Relaxed surfaces of YCaLiMg3N4 (P3m1)

Miller indices refer to the conventional cell with roughly a = 3.5 Å, c = 11.7 Å. A slab's termination, or an adsorbate's site, needn't be the most stable one. Unless it was free, the lattice is the bulk crystal's, which may come from another functional.

A (0001) slab (1 Ca, 1 Li, 3 Mg, 4 N and 1 Y atoms), relaxed in r2SCAN+rVV10 with the first 4 atoms held:
10
Lattice="3.5011 0 0 -1.7506 3.0321 0 0 0 25.683" pbc="T T F"
N 0 2.021 11.591
Mg 1.751 1.011 12.026
Mg 0 2.021 13.766
N 1.751 1.011 14.442
Mg 0 2.021 7.704
N 1.751 1.011 8.333
Ca 0 0 9.9
Y 0 0 16.133
N 0 2.021 17.244
Li 1.751 1.011 18.144

A (11-20) slab (6 Ca, 6 Li, 18 Mg, 24 N and 6 Y atoms), relaxed in r2SCAN+rVV10:
60
Lattice="6.0641 0 0 0 11.7935 0 0 0 24.0528" pbc="T T F"
Li 5.58 2.851 7.12
N 1.524 1.31 7.718
N 4.26 4.171 7.724
Ca 0.066 5.677 7.725
Mg 3.943 8.047 7.713
Mg 1.976 9.535 7.674
Mg 2.489 3.137 7.793
N 1.985 7.483 7.75
Y 5.812 11.759 7.839
N 3.927 10.197 7.884
Y 2.86 0.176 9.196
Ca 3.037 5.676 9.194
N 1.052 4.136 9.282
N 0.872 10.303 9.326
Li 0.844 2.04 9.411
N 5.011 7.373 9.357
Mg 0.942 7.848 9.428
N 4.961 1.235 9.452
Mg 5.002 3.435 9.48
Mg 4.948 9.579 9.541
N 1.935 1.282 11.135
Mg 2.011 3.464 11.097
Mg 1.977 9.588 11.105
Y 5.985 0.075 11.237
Li 3.981 2.019 11.184
N 4.03 4.157 11.198
Ca 6.035 5.622 11.185
N 1.95 7.395 11.166
Mg 3.963 7.803 11.162
N 3.971 10.214 11.257
Y 2.953 0.075 12.816
N 0.939 10.214 12.795
N 4.968 1.282 12.918
Li 0.949 2.019 12.869
N 0.998 4.157 12.855
Ca 3.002 5.622 12.867
N 4.982 7.395 12.887
Mg 0.93 7.803 12.891
Mg 5.009 9.588 12.947
Mg 5.043 3.464 12.956
Mg 1.916 9.579 14.512
N 1.929 1.235 14.601
Li 3.876 2.04 14.642
Mg 1.97 3.435 14.572
Mg 3.974 7.848 14.625
N 1.979 7.373 14.695
N 3.904 10.303 14.726
N 4.084 4.136 14.771
Y 5.892 0.176 14.857
Ca 0.005 5.676 14.859
N 0.895 10.197 16.169
Y 2.78 11.759 16.214
N 4.556 1.31 16.335
Mg 5.521 3.137 16.26
N 1.228 4.171 16.329
Ca 3.098 5.677 16.328
N 5.017 7.483 16.302
Mg 0.911 8.047 16.339
Mg 5.008 9.535 16.379
Li 2.548 2.851 16.933

A (0001) slab (1 Ca, 1 Li, 3 Mg, 4 N and 1 Y atoms), relaxed in r2SCAN+rVV10 with the first 4 atoms held:
10
Lattice="3.5011 0 0 -1.7506 3.0321 0 0 0 25.3541" pbc="T T F"
N 0 2.021 11.141
Li 1.751 1.011 11.917
Mg 0 2.021 13.328
N 1.751 1.011 14.035
Mg 0 2.021 7.651
N 1.751 1.011 8.319
Y 0 0 9.98
Ca 0 0 15.571
N 0 2.021 17.2
Mg 1.751 1.011 17.798

A (01-12) slab (4 Ca, 4 Li, 12 Mg, 16 N and 4 Y atoms), relaxed in r2SCAN+rVV10 with the first 20 atoms held:
40
Lattice="3.5011 0 0 0 13.2612 0 0 0 25.0836" pbc="T T F"
Mg 0 10.386 10.346
Mg 1.751 3.561 10.447
N 1.751 11.45 10.936
N 0 4.652 11.022
Y 0 0.096 11.091
Ca 1.751 6.418 11.25
N 0 8.452 11.341
N 1.751 1.616 11.447
Li 0 2.768 11.99
Mg 1.751 9.301 12.041
Mg 1.751 11.773 13.043
Mg 0 4.947 13.143
N 0 12.836 13.633
N 1.751 6.039 13.718
Y 1.751 1.483 13.788
Ca 0 7.805 13.947
N 1.751 9.838 14.038
N 0 3.002 14.143
Li 1.751 4.155 14.687
Mg 0 10.688 14.737
Mg 1.751 8.942 7.742
Mg 0 2.204 7.911
N 0 10.073 8.242
N 1.751 3.189 8.339
Ca 0 5.131 8.455
Y 1.751 11.932 8.469
N 0 0.183 8.743
N 1.751 7.059 8.661
Li 1.751 1.346 9.336
Mg 0 7.874 9.386
Mg 0 13.224 15.689
Mg 1.751 6.308 15.839
N 1.751 0.925 16.21
N 0 7.484 16.326
Y 0 2.908 16.494
N 1.751 4.378 16.745
Ca 1.751 9.08 16.716
N 0 11.312 16.735
Mg 1.751 12.191 17.271
Li 0 5.574 17.46

A (01-13) slab (5 Ca, 5 Li, 15 Mg, 20 N and 5 Y atoms), relaxed in r2SCAN+rVV10 with the first 20 atoms held:
50
Lattice="3.5011 0 0 -1.7506 14.8939 0 0 0 26.7661" pbc="T T F"
Mg 1.751 3.376 11.385
N 0 8.348 11.379
Ca 1.751 6.332 11.658
N 0 4.554 11.753
Mg 1.751 9.311 11.913
Mg 1.751 11.922 12.452
Y 0 0.086 12.646
N 1.751 1.644 12.721
N 0 13.075 12.839
Li 0 2.877 13.047
Mg 0 5.228 13.786
N 1.751 10.2 13.78
Ca 0 8.184 14.059
N 1.751 6.405 14.154
Mg 0 11.162 14.314
Mg 0 13.774 14.853
Y 1.751 1.938 15.047
N 0 3.496 15.122
N 0 0.033 15.24
Li 1.751 4.728 15.448
Mg 1.751 8.081 7.746
Li 1.751 13.848 7.931
Y 1.751 11.131 7.955
N 0 12.602 7.99
N 0 9.234 8.09
N 1.751 6.455 9.046
Ca 0 4.602 9.15
Mg 0 1.688 9.177
N 1.75 2.699 9.384
Mg 0 7.441 9.553
Mg 0 10.039 10.085
Y 0 13.144 10.183
N 1.75 14.724 10.244
N 1.751 11.192 10.398
Li 1.75 0.992 10.664
N 0 12.081 16.165
Mg 1.751 7.053 16.266
Ca 1.751 10.064 16.435
N 0 8.244 16.649
Mg 1.751 12.994 16.767
Mg 0 0.753 17.17
Y 0 3.741 17.443
N 1.751 5.264 17.447
N 1.751 1.823 17.543
Li 0 6.375 17.899
Mg 0 9.196 18.565
N 1.751 14.032 18.609
N 1.751 10.351 18.774
Mg 1.751 0.151 18.957
Ca 0 11.978 18.993
